Relaxed structures: I41/amd Mg2NF(001) on P42/mnm TiO2(100)

3 cells of Mg2NF(001) on 4 of TiO2(100), with [110] along [001]; the film is strained by +4.1% and +0.6% in the plane and −2.0% along its normal. The learned potential PET-MAD placed the film on the substrate, for up to three pairs of terminations. DFT then relaxed up to 6 Å on each side of the interface, with the rest of the substrate held and the rest of the film rigid, and the same atoms of each slab alone.

The interface (24 F, 48 Mg, 24 N, 64 O and 32 Ti atoms), relaxed in r2SCAN+rVV10:
192
Lattice="-5.9148 0 0 -2.9574 -9.175 0 0 0 50.4" pbc="T T F"
O -5.917 -7.46 6.563
O -2.959 -7.46 6.563
O -5.917 -2.873 6.563
O -2.959 -2.873 6.563
Ti -7.397 -6.964 7.538
Ti -4.44 -6.964 7.538
Ti -4.44 -2.377 7.538
Ti -1.482 -2.377 7.538
O -5.912 -5.762 8.32
O -2.955 -5.762 8.32
O -5.912 -1.175 8.32
O -2.955 -1.175 8.32
O -7.393 -8.17 8.906
O -4.435 -8.17 8.906
O -4.435 -3.583 8.906
O -1.478 -3.583 8.906
Ti -5.925 -4.62 9.78
Ti -2.967 -4.62 9.78
Ti -5.925 -0.033 9.78
Ti -2.967 -0.033 9.78
O -7.394 -5.435 10.674
O -4.437 -5.435 10.674
O -4.437 -0.848 10.674
O -1.479 -0.848 10.674
O -5.914 -7.725 11.188
O -2.957 -7.725 11.188
O -5.914 -3.138 11.188
O -2.957 -3.138 11.188
Ti -7.393 -6.881 12.093
Ti -4.436 -6.881 12.093
Ti -4.436 -2.294 12.093
Ti -1.479 -2.294 12.093
O -5.915 -5.983 12.991
O -2.957 -5.983 12.991
O -5.915 -1.396 12.991
O -2.957 -1.396 12.991
O -7.393 -8.277 13.489
O -4.436 -8.277 13.489
O -4.436 -3.689 13.489
O -1.479 -3.689 13.489
Ti -5.915 -4.588 14.387
Ti -2.957 -4.588 14.387
Ti -2.957 0 14.387
Ti 0 0 14.387
O -7.394 -5.485 15.285
O -4.436 -5.485 15.285
O -4.436 -0.898 15.285
O -1.479 -0.898 15.285
O -5.915 -7.779 15.783
O -2.957 -7.779 15.783
O -5.915 -3.192 15.783
O -2.957 -3.192 15.783
Ti -7.393 -6.881 16.68
Ti -4.436 -6.881 16.68
Ti -4.436 -2.294 16.68
Ti -1.479 -2.294 16.68
O -5.915 -5.983 17.578
O -2.957 -5.983 17.578
O -5.915 -1.396 17.578
O -2.957 -1.396 17.578
O -7.393 -8.277 18.076
O -4.436 -8.277 18.076
O -4.436 -3.689 18.076
O -1.479 -3.689 18.076
Ti -5.915 -4.588 18.974
Ti -2.957 -4.588 18.974
Ti -2.957 0 18.974
Ti 0 0 18.974
O -4.44 -0.875 19.813
O -1.475 -0.864 19.833
O -7.399 -5.515 19.881
O -4.425 -5.503 19.87
O -5.915 -3.206 20.365
O -2.946 -3.19 20.359
O -5.92 -7.799 20.479
O -2.949 -7.808 20.494
Ti -4.45 -2.311 21.178
Ti -7.386 -6.923 21.303
Ti -4.443 -6.941 21.347
Ti -1.614 -2.168 21.309
O -5.905 -1.261 22.033
O -2.996 -1.305 22.027
O -5.907 -5.848 22.148
O -2.956 -5.833 22.143
O -4.409 -3.474 22.683
O -1.486 -3.439 22.787
O -7.422 -7.978 22.929
O -4.421 -7.973 22.896
Ti -2.938 -4.586 23.422
Ti -5.905 -4.542 23.404
Ti -5.908 -0.105 23.41
Ti -5.962 -8.859 24.146
O -1.461 -0.813 24.345
O -7.346 -5.203 24.463
O -4.443 -5.012 24.504
O -4.616 -0.742 24.57
N -5.933 -8.171 25.796
Mg -7.349 -6.645 25.888
Mg -1.193 -1.436 26.115
Mg -4.452 -4.333 26.38
F -2.837 -2.446 26.516
N -5.807 -2.825 26.665
Mg -4.475 -1.206 26.678
F -3.19 -8.982 26.829
N -2.942 -5.68 26.812
Mg -4.347 -7.204 26.91
F -5.903 -5.679 26.994
Mg -1.473 -4.169 27.014
Mg -5.844 -2.672 28.724
Mg -2.926 -5.725 28.823
N -4.355 -1.086 28.948
Mg -5.92 -8.743 28.963
N -4.464 -7.295 29.036
N -1.464 -4.145 29.089
F -1.448 -1.115 29.057
F -7.384 -7.258 29.213
F -4.413 -4.18 29.189
Mg -2.954 -8.786 29.286
Mg -5.906 -5.7 29.326
Mg -2.907 -2.639 29.371
Mg -4.417 -7.237 31.129
Mg -1.46 -4.178 31.129
Mg -4.417 -1.12 31.129
F -5.895 -8.765 31.47
N -2.938 -8.766 31.471
N -5.895 -5.707 31.471
F -2.937 -5.707 31.47
F -5.895 -2.648 31.47
N -2.938 -2.649 31.471
Mg -7.374 -7.237 31.813
Mg -4.417 -4.178 31.813
Mg -1.459 -1.12 31.813
Mg -2.939 -8.765 33.577
Mg -5.896 -5.706 33.577
Mg -2.939 -2.648 33.577
N -7.374 -7.237 33.919
F -4.417 -7.238 33.919
N -4.417 -4.178 33.919
F -1.459 -4.18 33.919
F -4.417 -1.121 33.919
N -1.459 -1.12 33.919
Mg -5.896 -8.766 34.261
Mg -2.938 -5.708 34.261
Mg -5.896 -2.649 34.261
Mg -7.375 -7.237 36.024
Mg -4.417 -4.178 36.024
Mg -1.46 -1.12 36.024
N -5.895 -8.766 36.366
F -2.937 -8.765 36.365
F -5.895 -5.707 36.365
N -2.938 -5.707 36.366
N -5.895 -2.649 36.366
F -2.937 -2.648 36.365
Mg -4.417 -7.237 36.709
Mg -1.459 -4.178 36.709
Mg -4.417 -1.12 36.709
Mg -5.896 -8.765 38.473
Mg -2.939 -5.706 38.473
Mg -5.896 -2.648 38.473
F -7.374 -7.238 38.814
N -4.417 -7.237 38.814
F -4.417 -4.18 38.814
N -1.459 -4.178 38.814
N -4.417 -1.12 38.814
F -1.459 -1.121 38.814
Mg -2.938 -8.766 39.157
Mg -5.896 -5.708 39.157
Mg -2.938 -2.649 39.157
Mg -4.42 -7.238 40.912
Mg -1.462 -4.179 40.912
Mg -4.42 -1.121 40.912
F -5.895 -8.769 41.247
F -2.938 -5.71 41.247
F -5.895 -2.652 41.247
N -2.938 -8.765 41.253
N -5.896 -5.707 41.253
N -2.938 -2.649 41.253
Mg -7.374 -7.237 41.595
Mg -4.416 -4.179 41.595
Mg -1.459 -1.121 41.595
Mg -2.939 -8.765 43.426
Mg -5.897 -5.706 43.426
Mg -2.94 -2.648 43.426
N -7.375 -7.237 43.69
N -4.418 -4.179 43.69
N -1.46 -1.121 43.69
F -4.419 -7.237 43.783
F -1.462 -4.179 43.783
F -4.419 -1.121 43.783
Mg -5.899 -8.768 43.923
Mg -2.942 -5.709 43.923
Mg -5.899 -2.651 43.923

The strained slab of I41/amd Mg2NF(001) alone (24 F, 48 Mg and 24 N atoms), relaxed in r2SCAN+rVV10:
96
Lattice="-5.9148 0 0 -2.9574 -9.175 0 0 0 30.72" pbc="T T F"
Mg -7.363 -7.234 6.59
Mg -4.405 -4.176 6.59
Mg -1.448 -1.118 6.59
N -5.884 -8.764 6.799
F -2.927 -8.764 6.755
F -5.884 -5.705 6.755
N -2.927 -5.705 6.8
N -5.884 -2.647 6.8
F -2.927 -2.647 6.755
Mg -4.405 -7.234 7.075
Mg -1.448 -4.176 7.075
Mg -4.406 -1.118 7.075
Mg -5.884 -8.764 8.898
Mg -2.926 -5.705 8.899
Mg -5.884 -2.647 8.898
F -7.363 -7.234 9.191
N -4.405 -7.234 9.238
F -4.405 -4.176 9.191
N -1.448 -4.176 9.238
N -4.405 -1.118 9.238
F -1.448 -1.118 9.191
Mg -2.926 -8.764 9.576
Mg -5.884 -5.705 9.576
Mg -2.926 -2.647 9.576
Mg -4.405 -7.234 11.345
Mg -1.448 -4.176 11.345
Mg -4.405 -1.118 11.345
F -5.883 -8.763 11.685
N -2.926 -8.764 11.687
N -5.883 -5.705 11.687
F -2.925 -5.705 11.685
F -5.883 -2.646 11.685
N -2.926 -2.647 11.687
Mg -7.362 -7.235 12.029
Mg -4.404 -4.176 12.029
Mg -1.447 -1.118 12.029
Mg -2.927 -8.763 13.793
Mg -5.884 -5.704 13.793
Mg -2.927 -2.646 13.793
N -7.362 -7.234 14.135
F -4.404 -7.236 14.135
N -4.404 -4.176 14.135
F -1.447 -4.178 14.135
F -4.404 -1.119 14.135
N -1.447 -1.118 14.135
Mg -5.884 -8.764 14.477
Mg -2.926 -5.706 14.477
Mg -5.884 -2.647 14.477
Mg -7.363 -7.234 16.24
Mg -4.405 -4.176 16.24
Mg -1.448 -1.118 16.24
N -5.883 -8.764 16.582
F -2.925 -8.763 16.581
F -5.883 -5.705 16.581
N -2.926 -5.705 16.582
N -5.883 -2.647 16.582
F -2.925 -2.646 16.581
Mg -4.404 -7.235 16.924
Mg -1.447 -4.176 16.924
Mg -4.404 -1.118 16.924
Mg -5.884 -8.763 18.688
Mg -2.927 -5.704 18.688
Mg -5.884 -2.646 18.688
F -7.362 -7.236 19.03
N -4.404 -7.234 19.03
F -4.404 -4.178 19.03
N -1.447 -4.176 19.03
N -4.404 -1.118 19.03
F -1.447 -1.119 19.03
Mg -2.926 -8.764 19.372
Mg -5.884 -5.706 19.372
Mg -2.926 -2.647 19.372
Mg -4.408 -7.236 21.127
Mg -1.45 -4.177 21.127
Mg -4.408 -1.119 21.127
F -5.883 -8.767 21.462
N -2.926 -8.763 21.469
N -5.884 -5.705 21.469
F -2.926 -5.708 21.462
F -5.883 -2.65 21.462
N -2.927 -2.647 21.469
Mg -7.362 -7.235 21.811
Mg -4.404 -4.177 21.811
Mg -1.447 -1.119 21.811
Mg -2.928 -8.763 23.642
Mg -5.885 -5.704 23.642
Mg -2.928 -2.646 23.642
N -7.363 -7.235 23.906
N -4.406 -4.177 23.906
N -1.448 -1.119 23.906
F -4.407 -7.235 23.998
F -1.45 -4.177 23.998
F -4.407 -1.119 23.998
Mg -5.887 -8.766 24.139
Mg -2.93 -5.707 24.139
Mg -5.887 -2.649 24.139
